Relaxed surfaces of C9Ti12Pt2Au4 (C2/m)

Miller indices refer to the conventional cell with roughly a = 5.3 Å, b = 9.2 Å, c = 13.8 Å, beta = 90.0°. A slab's termination, or an adsorbate's site, needn't be the most stable one. Unless it was free, the lattice is the bulk crystal's, which may come from another functional.

A (001) slab (4 Au, 9 C, 2 Pt and 12 Ti atoms), relaxed in r2SCAN:
27
Lattice="5.3291 0 0 2.6645 4.6154 0 0 0 26.2305" pbc="T T F"
Au 0.897 1.538 7.393
Au 3.562 3.077 7.393
Pt 3.561 0 7.597
Ti 5.294 0 9.503
Ti 2.694 1.501 9.503
Ti 5.359 3.115 9.503
C 1.784 0 10.569
C 4.449 1.538 10.571
C 1.784 3.077 10.571
Ti 3.562 0 11.93
Ti 0.895 1.539 11.914
Ti 3.56 3.076 11.914
C 0.008 0 13.115
C 2.672 1.54 13.115
C 5.337 3.075 13.115
Ti 1.783 0 14.3
Ti 4.449 1.539 14.316
Ti 1.785 3.076 14.316
C 3.56 0 15.661
C 0.896 1.538 15.66
C 3.56 3.077 15.66
Ti 0.051 0 16.727
Ti 2.65 1.501 16.727
Ti 5.315 3.115 16.727
Pt 1.784 0 18.634
Au 4.447 1.538 18.838
Au 1.783 3.077 18.838
